Relaxed surfaces of CuInHg2S4 (I-42m)

Miller indices refer to the conventional cell with roughly a = 5.7 Å, c = 11.6 Å. A slab's termination, or an adsorbate's site, needn't be the most stable one. Unless it was free, the lattice is the bulk crystal's, which may come from another functional.

A (001) slab (2 Cu, 4 Hg, 2 In and 8 S atoms), relaxed in r2SCAN:
16
Lattice="5.6805 0 0 0 5.6805 0 0 0 25.9999" pbc="T T F"
Hg 0 2.84 8.379
S 4.078 1.18 8.682
S 1.602 4.5 8.682
Cu 0 0 9.956
In 2.84 2.84 10.14
S 1.276 1.352 11.402
S 4.405 4.328 11.402
Hg 2.84 0 12.911
Hg 0 2.84 13.089
S 4.116 1.488 14.598
S 1.564 4.193 14.598
In 0 0 15.86
Cu 2.84 2.84 16.044
S 1.238 1.66 17.318
S 4.442 4.02 17.318
Hg 2.84 0 17.621

A (001) slab with H added as an adsorbate (4 Cu, 1 H, 8 Hg, 4 In and 16 S atoms), relaxed in r2SCAN with the first 18 atoms held:
33
Lattice="5.6805 5.6805 0 -5.6805 5.6805 0 0 0 25.9999" pbc="T T F"
Hg 0 2.84 7.129
Hg 0 8.521 7.129
S -4.078 4.5 7.432
S 1.602 4.5 7.432
S -1.602 6.861 7.432
S 4.078 6.861 7.432
Cu 0 0 8.706
Cu 0 5.681 8.706
In -2.84 2.84 8.89
In 2.84 2.84 8.89
S 1.276 1.352 10.152
S -1.276 4.328 10.152
S 1.276 7.033 10.152
S -1.276 10.009 10.152
Hg -2.84 5.681 11.661
Hg 2.84 5.681 11.661
Hg 0 2.84 11.839
Hg 0 8.521 11.839
S -4.096 4.16 13.285
S -1.591 7.208 13.289
S 1.494 4.253 13.364
S 4.184 7.114 13.354
Cu 2.818 2.851 14.734
In -5.483 5.726 14.69
In -0.147 5.704 14.668
Cu 2.788 8.479 14.702
S 1.537 1.562 16.011
S -1.453 4.058 15.958
S 1.209 7.32 16.046
S -1.198 9.732 15.988
Hg 2.852 5.682 16.274
Hg -2.5 5.404 17.639
H -3.017 6.075 19.017

A (001) slab (4 Cu, 8 Hg, 4 In and 16 S atoms), relaxed in r2SCAN with the first 18 atoms held:
32
Lattice="5.6805 5.6805 0 -5.6805 5.6805 0 0 0 25.9999" pbc="T T F"
Hg 0 2.84 7.129
Hg 0 8.521 7.129
S -4.078 4.5 7.432
S 1.602 4.5 7.432
S -1.602 6.861 7.432
S 4.078 6.861 7.432
Cu 0 0 8.706
Cu 0 5.681 8.706
In -2.84 2.84 8.89
In 2.84 2.84 8.89
S 1.276 1.352 10.152
S -1.276 4.328 10.152
S 1.276 7.033 10.152
S -1.276 10.009 10.152
Hg -2.84 5.681 11.661
Hg 2.84 5.681 11.661
Hg 0 2.84 11.839
Hg 0 8.521 11.839
S -4.114 4.188 13.348
S 1.565 4.19 13.348
S -1.56 7.165 13.348
S 4.12 7.164 13.348
In 0.002 5.677 14.612
In 0.002 11.355 14.611
Cu -2.843 8.514 14.794
Cu 2.845 8.513 14.797
S 1.241 1.655 16.066
S -1.236 4.015 16.069
S 1.242 7.335 16.07
S -1.234 9.695 16.068
Hg -2.838 5.675 16.376
Hg 2.845 5.675 16.378

A (001) slab with H added as an adsorbate (4 Cu, 1 H, 8 Hg, 4 In and 16 S atoms, net moment 1 μB), relaxed in HSE06+D4 with the first 18 atoms held:
33
Lattice="5.6805 5.6805 0 -5.6805 5.6805 0 0 0 25.9999" pbc="T T F"
Hg 0 2.84 7.129
Hg 0 8.521 7.129
S -4.078 4.5 7.432
S 1.602 4.5 7.432
S -1.602 6.861 7.432
S 4.078 6.861 7.432
Cu 0 0 8.706
Cu 0 5.681 8.706
In -2.84 2.84 8.89
In 2.84 2.84 8.89
S 1.276 1.352 10.152
S -1.276 4.328 10.152
S 1.276 7.033 10.152
S -1.276 10.009 10.152
Hg -2.84 5.681 11.661
Hg 2.84 5.681 11.661
Hg 0 2.84 11.839
Hg 0 8.521 11.839
S -4.076 4.133 13.226
S 1.453 4.297 13.322
S -1.54 7.14 13.285
S 4.204 7.093 13.286
In -5.461 5.724 14.513
Cu -2.736 8.55 14.602
In -0.147 5.656 14.727
Cu 2.815 8.455 14.678
S -3.953 7.138 15.775
S -1.137 9.821 15.904
S -1.308 3.923 15.979
S 1.188 7.312 16.035
Hg 2.893 5.747 16.186
Hg -2.712 5.027 17.547
H -3.588 5.544 18.808

A (001) slab (4 Cu, 8 Hg, 4 In and 16 S atoms), relaxed in HSE06+D4 with the first 18 atoms held:
32
Lattice="5.6805 5.6805 0 -5.6805 5.6805 0 0 0 25.9999" pbc="T T F"
Hg 0 2.84 7.129
Hg 0 8.521 7.129
S -4.078 4.5 7.432
S 1.602 4.5 7.432
S -1.602 6.861 7.432
S 4.078 6.861 7.432
Cu 0 0 8.706
Cu 0 5.681 8.706
In -2.84 2.84 8.89
In 2.84 2.84 8.89
S 1.276 1.352 10.152
S -1.276 4.328 10.152
S 1.276 7.033 10.152
S -1.276 10.009 10.152
Hg -2.84 5.681 11.661
Hg 2.84 5.681 11.661
Hg 0 2.84 11.839
Hg 0 8.521 11.839
S -4.137 4.212 13.283
S 1.544 4.212 13.283
S -1.544 7.149 13.283
S 4.137 7.149 13.283
In 0 0 14.548
In 0 5.681 14.548
Cu -2.84 2.84 14.715
Cu 2.84 2.84 14.715
S 1.222 1.636 15.993
S -1.222 4.045 15.993
S 1.222 7.316 15.993
S -1.222 9.725 15.993
Hg -2.84 5.681 16.289
Hg 2.84 5.681 16.289
